Relaxed structures from a DFT study of the etch step (*Si)2(*SiH)SiH + H(g) → (*Si)2SiH2 + *SiH• (H• breaking the Si-Si dimer bond; biaxially strained by -2%) on Si(100)-(2×1), with one H on each dimer atom

They can include metastable forms, forms that only their symmetry keeps from distorting, and reference structures, such as a clean host or a free molecule. Many lattices were held, and may come from another functional. Learned potentials proposed many of the starting structures, and made any amorphous part.

A slab (25 H and 56 Si atoms, net moment 1 μB), relaxed in r2SCAN+rVV10 with the first 32 atoms held:
81
Lattice="10.6541 0 0 0 10.6541 0 0 0 25" pbc="T T F"
H 0.79 0.79 6.005
H 6.115 0.787 6
H 1.874 1.874 6.005
H 7.203 1.876 6
H 3.453 3.453 6.005
H 8.778 3.451 6
H 4.537 4.537 6.005
H 9.867 4.54 6
H 0.787 6.115 6
H 6.117 6.117 6.005
H 1.876 7.203 6
H 7.201 7.201 6.005
H 3.451 8.778 6
H 8.78 8.78 6.005
H 4.54 9.867 6
H 9.864 9.864 6.005
Si 0 0 6.928
Si 5.327 0 6.928
Si 2.663 2.663 6.928
Si 7.99 2.663 6.928
Si 0 5.327 6.928
Si 5.327 5.327 6.928
Si 2.663 7.99 6.928
Si 7.99 7.99 6.928
Si 3.995 1.332 8.287
Si 9.322 1.332 8.287
Si 1.332 3.995 8.287
Si 6.659 3.995 8.287
Si 3.995 6.659 8.287
Si 9.322 6.659 8.287
Si 1.332 9.322 8.287
Si 6.659 9.322 8.287
Si 7.967 0.024 9.664
Si 5.353 2.638 9.667
Si 10.647 2.68 9.664
Si 7.993 5.312 9.662
Si 2.638 5.352 9.666
Si 0.026 7.964 9.664
Si 5.311 7.997 9.664
Si 2.678 10.651 9.662
Si 1.358 1.36 11.003
Si 3.995 3.996 10.961
Si 6.631 6.633 11.003
Si 9.324 9.321 10.957
Si 6.66 1.33 11.122
Si 9.316 3.994 11.074
Si 1.332 6.658 11.124
Si 3.997 9.328 11.073
Si 0.005 0.003 12.296
Si 7.988 7.986 12.296
Si 2.703 2.702 12.363
Si 5.289 5.288 12.363
Si 8.015 2.673 12.507
Si 10.623 5.314 12.5
Si 2.677 8.022 12.5
Si 5.318 10.629 12.507
Si 9.393 1.263 13.793
Si 3.954 1.367 13.814
Si 1.356 3.945 13.808
Si 6.624 4.037 13.815
Si 4.046 6.635 13.808
Si 9.252 6.719 13.789
Si 6.728 9.252 13.793
Si 1.272 9.393 13.789
Si 10.182 8.463 15.028
Si 8.487 10.158 15.034
Si 2.18 0.48 15.054
Si 0.479 2.174 15.056
Si 2.651 5.34 15.107
Si 7.51 5.811 15.055
Si 5.816 7.513 15.056
Si 5.392 2.598 15.174
H 6.342 1.649 15.826
H 1.851 6.139 16.084
H 4.669 3.32 16.258
H 2.563 0.071 16.437
H 0.073 2.56 16.439
H 7.919 5.428 16.437
H 5.43 7.919 16.438
H 10.569 8.076 16.415
H 8.109 10.536 16.426

A slab (25 H and 56 Si atoms, net moment 1 μB), relaxed in r2SCAN+rVV10 with the first 32 atoms held:
81
Lattice="10.6541 0 0 0 10.6541 0 0 0 22.5" pbc="T T F"
H 0.79 0.79 6.005
H 6.115 0.787 6
H 1.874 1.874 6.005
H 7.203 1.876 6
H 3.453 3.453 6.005
H 8.778 3.451 6
H 4.537 4.537 6.005
H 9.867 4.54 6
H 0.787 6.115 6
H 6.117 6.117 6.005
H 1.876 7.203 6
H 7.201 7.201 6.005
H 3.451 8.778 6
H 8.78 8.78 6.005
H 4.54 9.867 6
H 9.864 9.864 6.005
Si 0 0 6.928
Si 5.327 0 6.928
Si 2.663 2.663 6.928
Si 7.99 2.663 6.928
Si 0 5.327 6.928
Si 5.327 5.327 6.928
Si 2.663 7.99 6.928
Si 7.99 7.99 6.928
Si 3.995 1.332 8.287
Si 9.322 1.332 8.287
Si 1.332 3.995 8.287
Si 6.659 3.995 8.287
Si 3.995 6.659 8.287
Si 9.322 6.659 8.287
Si 1.332 9.322 8.287
Si 6.659 9.322 8.287
Si 7.967 0.017 9.66
Si 5.352 2.636 9.663
Si 10.65 2.676 9.663
Si 2.635 5.35 9.657
Si 8.008 5.306 9.663
Si 0.023 7.965 9.663
Si 5.296 8.029 9.673
Si 2.687 10.636 9.673
Si 3.98 3.985 10.946
Si 1.347 1.336 10.99
Si 6.647 6.661 10.96
Si 9.316 9.314 10.958
Si 6.662 1.323 11.113
Si 9.336 3.994 11.089
Si 1.333 6.656 11.113
Si 3.999 9.35 11.146
Si 2.68 2.68 12.338
Si 5.298 5.314 12.281
Si 7.978 7.987 12.303
Si 10.65 10.641 12.294
Si 8.025 2.643 12.494
Si 10.641 5.326 12.52
Si 2.667 7.983 12.528
Si 5.338 0.037 12.582
Si 6.642 4.076 13.677
Si 9.393 1.247 13.799
Si 1.373 3.937 13.805
Si 4.061 6.574 13.798
Si 9.234 6.709 13.796
Si 6.726 9.247 13.817
Si 1.249 9.364 13.785
Si 3.954 1.464 13.876
Si 2.17 0.454 15.018
Si 0.483 2.163 15.044
Si 7.483 5.767 15.035
Si 5.81 7.481 15.047
Si 10.162 8.453 15.049
Si 3.032 4.939 15.103
Si 8.478 10.158 15.056
Si 4.35 3.028 15.627
H 5.705 3.254 16.196
H 2.55 0.047 16.402
H 0.085 2.548 16.429
H 7.887 5.338 16.405
H 2.494 5.504 16.376
H 5.41 7.855 16.434
H 10.571 8.055 16.427
H 8.084 10.564 16.437
H 3.574 2.43 16.765

A slab (25 H and 56 Si atoms, net moment 1 μB), relaxed in r2SCAN+rVV10 with the first 32 atoms held:
81
Lattice="10.6541 0 0 0 10.6541 0 0 0 25" pbc="T T F"
H 0.79 0.79 6.005
H 6.115 0.787 6
H 1.874 1.874 6.005
H 7.203 1.876 6
H 3.453 3.453 6.005
H 8.778 3.451 6
H 4.537 4.537 6.005
H 9.867 4.54 6
H 0.787 6.115 6
H 6.117 6.117 6.005
H 1.876 7.203 6
H 7.201 7.201 6.005
H 3.451 8.778 6
H 8.78 8.78 6.005
H 4.54 9.867 6
H 9.864 9.864 6.005
Si 0 0 6.928
Si 5.327 0 6.928
Si 2.663 2.663 6.928
Si 7.99 2.663 6.928
Si 0 5.327 6.928
Si 5.327 5.327 6.928
Si 2.663 7.99 6.928
Si 7.99 7.99 6.928
Si 3.995 1.332 8.287
Si 9.322 1.332 8.287
Si 1.332 3.995 8.287
Si 6.659 3.995 8.287
Si 3.995 6.659 8.287
Si 9.322 6.659 8.287
Si 1.332 9.322 8.287
Si 6.659 9.322 8.287
Si 7.965 0.025 9.665
Si 5.352 2.639 9.665
Si 10.648 2.68 9.661
Si 7.997 5.312 9.663
Si 2.638 5.352 9.667
Si 0.024 7.967 9.663
Si 5.311 7.997 9.661
Si 2.678 10.648 9.664
Si 1.354 1.358 10.999
Si 3.996 3.995 10.962
Si 6.633 6.637 10.999
Si 9.322 9.323 10.959
Si 6.658 1.333 11.123
Si 9.326 3.998 11.074
Si 1.33 6.661 11.121
Si 3.993 9.318 11.075
Si 0.003 0.004 12.298
Si 7.987 7.988 12.298
Si 2.697 2.699 12.358
Si 5.291 5.294 12.358
Si 8.021 2.676 12.501
Si 10.63 5.318 12.508
Si 2.673 8.015 12.509
Si 5.316 10.623 12.5
Si 9.393 1.272 13.79
Si 3.939 1.351 13.804
Si 1.37 3.953 13.815
Si 6.638 4.052 13.805
Si 4.038 6.621 13.815
Si 9.252 6.728 13.796
Si 6.72 9.252 13.79
Si 1.263 9.393 13.796
Si 10.157 8.488 15.038
Si 8.461 10.184 15.03
Si 2.171 0.48 15.058
Si 0.478 2.182 15.055
Si 5.257 2.734 15.084
Si 7.511 5.82 15.058
Si 5.809 7.513 15.055
Si 2.581 5.41 15.173
H 1.609 6.382 15.758
H 5.855 2.136 16.313
H 3.263 4.728 16.307
H 2.563 0.075 16.439
H 0.068 2.566 16.437
H 7.916 5.428 16.439
H 5.424 7.922 16.437
H 10.535 8.111 16.43
H 8.067 10.577 16.414

A slab (25 H and 56 Si atoms, net moment 1 μB), relaxed in r2SCAN+rVV10 with the first 32 atoms held:
81
Lattice="10.6541 0 0 0 10.6541 0 0 0 25" pbc="T T F"
H 0.79 0.79 6.006
H 6.115 0.788 6
H 1.874 1.874 6.006
H 7.203 1.876 6
H 3.453 3.453 6.006
H 8.778 3.451 6
H 4.537 4.537 6.006
H 9.866 4.54 6
H 0.788 6.115 6
H 6.117 6.117 6.006
H 1.876 7.203 6
H 7.201 7.201 6.006
H 3.451 8.778 6
H 8.78 8.78 6.006
H 4.54 9.866 6
H 9.864 9.864 6.006
Si 0 0 6.928
Si 5.327 0 6.928
Si 2.663 2.663 6.928
Si 7.99 2.663 6.928
Si 0 5.327 6.928
Si 5.327 5.327 6.928
Si 2.663 7.99 6.928
Si 7.99 7.99 6.928
Si 3.995 1.332 8.287
Si 9.322 1.332 8.287
Si 1.332 3.995 8.287
Si 6.659 3.995 8.287
Si 3.995 6.659 8.287
Si 9.322 6.659 8.287
Si 1.332 9.322 8.287
Si 6.659 9.322 8.287
Si 7.965 0.025 9.665
Si 5.352 2.638 9.666
Si 10.651 2.678 9.662
Si 7.997 5.311 9.665
Si 2.638 5.352 9.667
Si 0.023 7.967 9.664
Si 5.312 7.994 9.662
Si 2.679 10.647 9.665
Si 1.357 1.358 11.003
Si 3.995 3.995 10.962
Si 6.632 6.633 11.003
Si 9.321 9.323 10.959
Si 6.658 1.332 11.123
Si 9.328 3.996 11.074
Si 1.329 6.66 11.121
Si 3.994 9.316 11.075
Si 0.003 0.004 12.298
Si 7.986 7.987 12.299
Si 2.7 2.701 12.363
Si 5.289 5.29 12.363
Si 8.022 2.675 12.5
Si 10.63 5.317 12.508
Si 2.672 8.014 12.509
Si 5.315 10.622 12.501
Si 9.392 1.27 13.79
Si 3.946 1.355 13.807
Si 1.368 3.954 13.816
Si 6.635 4.044 13.806
Si 4.035 6.62 13.817
Si 9.252 6.726 13.796
Si 6.719 9.251 13.792
Si 1.263 9.393 13.796
Si 10.158 8.486 15.037
Si 8.462 10.182 15.032
Si 2.175 0.48 15.056
Si 0.478 2.18 15.055
Si 5.305 2.685 15.106
Si 7.51 5.814 15.056
Si 5.81 7.509 15.055
Si 2.585 5.403 15.179
H 1.621 6.367 15.789
H 6.044 1.948 16.176
H 3.283 4.704 16.293
H 2.562 0.075 16.438
H 0.069 2.564 16.437
H 7.915 5.424 16.438
H 5.425 7.918 16.438
H 10.537 8.107 16.428
H 8.071 10.574 16.417

A slab (25 H and 56 Si atoms, net moment 1 μB), relaxed in r2SCAN+rVV10 with the first 32 atoms held:
81
Lattice="10.6541 0 0 0 10.6541 0 0 0 25" pbc="T T F"
H 0.79 0.79 6.005
H 6.115 0.787 6
H 1.874 1.874 6.005
H 7.203 1.876 6
H 3.453 3.453 6.005
H 8.778 3.451 6
H 4.537 4.537 6.005
H 9.867 4.54 6
H 0.787 6.115 6
H 6.117 6.117 6.005
H 1.876 7.203 6
H 7.201 7.201 6.005
H 3.451 8.778 6
H 8.78 8.78 6.005
H 4.54 9.867 6
H 9.864 9.864 6.005
Si 0 0 6.928
Si 5.327 0 6.928
Si 2.663 2.663 6.928
Si 7.99 2.663 6.928
Si 0 5.327 6.928
Si 5.327 5.327 6.928
Si 2.663 7.99 6.928
Si 7.99 7.99 6.928
Si 3.995 1.332 8.287
Si 9.322 1.332 8.287
Si 1.332 3.995 8.287
Si 6.659 3.995 8.287
Si 3.995 6.659 8.287
Si 9.322 6.659 8.287
Si 1.332 9.322 8.287
Si 6.659 9.322 8.287
Si 7.966 0.025 9.664
Si 5.352 2.638 9.666
Si 10.65 2.679 9.661
Si 7.997 5.312 9.664
Si 2.639 5.351 9.667
Si 0.024 7.966 9.663
Si 5.312 7.995 9.661
Si 2.679 10.647 9.664
Si 1.355 1.357 11
Si 3.997 3.994 10.963
Si 6.633 6.635 11
Si 9.322 9.322 10.958
Si 6.659 1.332 11.123
Si 9.328 3.997 11.074
Si 1.331 6.66 11.121
Si 3.994 9.317 11.074
Si 0.004 0.002 12.297
Si 7.988 7.986 12.297
Si 2.7 2.698 12.361
Si 5.293 5.292 12.36
Si 8.024 2.674 12.5
Si 10.632 5.316 12.508
Si 2.675 8.013 12.509
Si 5.317 10.621 12.5
Si 3.942 1.349 13.805
Si 9.395 1.27 13.789
Si 1.371 3.952 13.817
Si 6.641 4.049 13.804
Si 4.039 6.619 13.817
Si 9.254 6.726 13.795
Si 6.721 9.249 13.789
Si 1.264 9.391 13.796
Si 10.158 8.486 15.037
Si 8.462 10.182 15.03
Si 2.173 0.479 15.057
Si 0.48 2.18 15.055
Si 5.258 2.734 15.086
Si 7.512 5.817 15.056
Si 5.811 7.51 15.055
Si 2.581 5.41 15.177
H 1.608 6.383 15.76
H 5.851 2.142 16.321
H 3.261 4.73 16.314
H 2.563 0.073 16.439
H 0.069 2.563 16.437
H 7.918 5.426 16.438
H 5.428 7.92 16.437
H 10.536 8.109 16.429
H 8.069 10.576 16.414
